Relaxed surfaces of Li5Mo8Be2Si14N32 (P-3m1)

Miller indices refer to the conventional cell with roughly a = 5.8 Å, c = 20.1 Å. A slab's termination, or an adsorbate's site, needn't be the most stable one. Unless it was free, the lattice is the bulk crystal's, which may come from another functional.

A (10-12) slab (6 Be, 15 Li, 24 Mo, 96 N and 42 Si atoms), relaxed in r2SCAN+rVV10 with the first 65 atoms held:
183
Lattice="5.777 0 0 0 22.7673 0 0 0 28.0442" pbc="T T F"
N 1.422 3.693 11.619
N 4.355 3.693 11.619
N 0 9.715 11.766
N 2.888 9.771 11.784
N 1.437 0.909 12.094
N 4.34 0.909 12.094
N 0 6.964 12.306
N 2.888 7.022 12.305
Si 2.888 18.817 12.55
Be 0 18.867 12.531
Si 1.455 2.427 12.849
Si 4.322 2.427 12.849
N 0 11.977 12.873
N 2.888 11.983 12.886
N 1.463 17.898 12.997
N 4.314 17.898 12.997
Li 0 4.787 13.069
Mo 1.426 10.508 13.071
Mo 4.351 10.508 13.071
N 1.463 14.445 13.14
N 4.314 14.445 13.14
Li 0 16.171 13.069
Li 2.888 16.171 13.069
Mo 1.426 21.834 13.066
Mo 4.351 21.834 13.066
Si 1.455 7.148 13.288
Si 4.322 7.148 13.288
N 0 20.365 13.264
N 2.888 20.359 13.252
Be 0 13.475 13.606
Si 2.888 13.525 13.588
N 0 2.611 13.831
N 2.888 2.553 13.832
N 1.437 8.666 14.043
N 4.34 8.666 14.043
N 0 22.627 14.371
N 2.888 22.571 14.353
N 1.422 5.881 14.518
N 4.355 5.881 14.518
Si 1.478 17.743 14.745
Si 4.299 17.743 14.745
Si 2.888 1.336 15.079
Si 0 1.408 15.128
N 1.452 10.889 15.121
N 4.325 10.889 15.121
N 0 16.822 15.244
N 2.888 16.812 15.215
Mo 0 9.416 15.333
Mo 2.888 9.395 15.346
Li 1.444 15.072 15.316
Li 4.333 15.072 15.316
Mo 0 20.749 15.285
Mo 2.888 20.727 15.298
N 0 13.331 15.416
N 2.888 13.321 15.387
Si 2.888 5.968 15.503
N 1.437 19.254 15.51
N 4.34 19.254 15.51
Si 0 6.04 15.552
Si 1.411 12.4 15.886
Si 4.366 12.4 15.886
N 1.467 1.495 16.113
N 4.31 1.495 16.113
N 2.888 7.516 16.26
N 0 7.572 16.278
Li 2.888 7.391 6.919
N 0 11.801 7.488
N 2.888 13.05 7.459
N 1.468 2.951 7.556
N 4.309 2.951 7.556
Li 2.888 17.377 7.716
N 0 9.042 7.849
N 2.888 9.026 7.854
Si 1.538 4.562 8.232
Si 4.239 4.562 8.232
Mo 1.365 12.644 8.442
Mo 4.412 12.644 8.442
Si 0 21.142 8.395
Be 2.888 21.103 8.366
N 0 0.032 8.454
N 0 14.104 8.51
Li 0 18.088 8.458
N 2.888 22.694 8.534
Mo 1.545 1.499 8.6
Mo 4.232 1.499 8.6
Si 1.436 9.235 8.65
Si 4.341 9.235 8.65
N 1.431 20.24 8.558
N 4.345 20.24 8.558
N 1.439 16.615 8.816
N 4.338 16.615 8.816
Si 0 15.75 9.063
N 0 4.721 9.177
N 2.888 4.715 9.372
Be 2.888 16.073 9.37
N 1.456 10.842 9.536
N 4.321 10.842 9.536
N 0 2.048 9.891
N 2.888 2.083 9.988
N 1.45 8.097 10.084
N 4.327 8.097 10.084
Si 1.424 19.878 10.268
Si 4.352 19.878 10.268
Si 0 3.626 10.546
N 1.45 13.06 10.572
N 4.327 13.06 10.572
Si 2.888 3.663 10.695
Mo 0 0.166 10.782
Mo 2.888 0.155 10.798
Mo 0 11.566 10.847
Mo 2.888 11.594 10.801
Li 1.35 17.232 10.782
Li 4.427 17.232 10.782
N 0 19.012 10.75
N 2.888 19.038 10.796
Si 0 8.154 10.963
Si 2.888 8.201 10.984
N 0 15.477 10.973
N 2.888 15.481 10.969
N 1.443 21.442 11.008
N 4.334 21.442 11.008
Si 1.455 14.586 11.385
Si 4.322 14.586 11.385
N 1.444 21.495 16.583
N 4.333 21.495 16.583
N 0 4.777 16.75
N 2.888 4.759 16.756
Si 0 16.575 17.028
Be 2.888 16.586 16.989
Si 1.438 0.287 17.404
Si 4.339 0.287 17.404
N 0 9.772 17.373
N 2.888 9.754 17.413
N 1.431 15.726 17.473
N 4.346 15.726 17.473
Mo 1.454 8.301 17.585
Mo 4.323 8.301 17.585
N 1.447 12.21 17.609
N 4.33 12.21 17.609
Li 0 14.012 17.614
Li 2.888 14.025 17.616
Mo 1.439 19.668 17.557
Mo 4.338 19.668 17.557
Si 1.448 4.824 17.719
Si 4.329 4.824 17.719
N 2.888 18.136 17.714
N 0 18.157 17.709
Si 0 11.354 18.049
Be 2.888 11.298 18.064
N 0 0.33 18.339
N 2.888 0.324 18.303
N 1.436 6.418 18.444
N 4.341 6.418 18.444
N 2.888 20.338 18.893
N 0 20.367 18.933
N 1.452 3.829 19.147
N 4.325 3.829 19.147
Si 1.441 15.474 19.28
Si 4.336 15.474 19.28
N 0 14.575 19.615
N 2.888 14.584 19.59
Mo 2.888 18.427 19.577
Mo 0 18.459 19.641
Mo 2.888 7.079 19.711
Si 2.888 21.947 19.669
Mo 0 7.056 19.778
N 1.424 8.56 19.772
N 4.353 8.56 19.772
N 0 11.131 19.763
Si 0 21.996 19.808
Si 0 4.287 19.916
Li 1.482 13.057 19.944
Li 4.295 13.057 19.944
N 1.434 17.1 19.937
N 4.343 17.1 19.937
N 2.888 10.986 20.118
Si 2.888 4.398 20.168
Si 1.361 10.173 20.438
Si 4.416 10.173 20.438
N 1.486 22.125 20.593
N 4.291 22.125 20.593
N 0 5.59 20.969
Li 2.888 22.544 21.913
